Crystal record: Cs2SI2Br4 (I4/mmm)

This crystal was derived from K2SeCl2Br4 (I4/m; itself a constructed crystal) by replacing K by Cs, then replacing Se by S, then replacing Cl by I.

Structure relaxed by HSE06 in the program VASP. Relaxed separately: r2SCAN (VASP), the machine-learned potential PET-MAD-S 1.6 and SCAN (GPAW).

Computing times, on virtual CPUs of a shared Intel Xeon server
Method | k-points | One run
HSE06 (VASP) | 2×2×2 | not given
r2SCAN (VASP) | 5×5×5 | not given
SCAN (GPAW) | 5×5×5 | 7.6 min on 8 CPUs
TASK (GPAW) | 5×5×5 | 4.9 min on 4 CPUs
DD-r2SCANH (VASP) | 3×3×3 | not given
PET-MAD-S 1.6 | n/a | under 1 s on 1 CPU
One run is the wall time to compute the 9-atom cell from scratch, at fixed geometry with those k-points, plus any analysis of its bands, orbitals and charges, which differs between methods. One run of DD-r2SCANH (VASP) leaves out the run for its permittivity. Semilocal runs correct the energies, forces and stresses of HSE06 (VASP) for a coarse k-mesh, and a single run's time leaves them out.

Spin-orbit coupling is left out of the properties listed below, though the crystal holds I. The formation energy's elemental references include the Br2 molecule, the I2 molecule and the S8 molecule. The HSE06 k-mesh is coarse, which can put its gap about 0.05 eV off.

The crystal is tetragonal, I4/mmm (No. 139), with a = 8.053 Å, c = 10.753 Å. Its sites are I 4e (0, 0, 0.2520); Cs 4d (0, 1/2, 1/4); S 2a (0, 0, 0); Br 8h (0.218, 0.218, 0). S has 4 Br at 2.49 and 2 I at 2.71 Å.

Property | HSE06 | r2SCAN | PET-MAD-S 1.6 | SCAN
Band gap (eV) | 1.99 | 1.09 | n/a | 0.97
Formation energy (eV/atom) | −0.840 | −1.023 | −1.029 | −1.038
Volume per atom (Å³) | 38.74 | 37.41 | 37.00 | 36.70
Bulk modulus (GPa) | n/a | n/a | 11 | n/a
Harmonic-mean electron mass (m_e) | 0.393 | 0.332 | n/a | 0.292
Shear modulus (GPa) | n/a | n/a | 5 | n/a
Debye temperature from elasticity (K) | n/a | n/a | 111 | n/a

In HSE06 the gap is indirect; the valence edge is mainly I p and Br p; the conduction edge is mainly S p and I p. TASK in the program GPAW disagrees on the harmonic-mean electron mass, giving 0.554 m_e. The hybrid DD-r2SCANH in the program VASP disagrees on the band gap, giving 2.54 eV.

At 0 K, PBEsol in the program GPAW finds no imaginary vibration at the zone centre.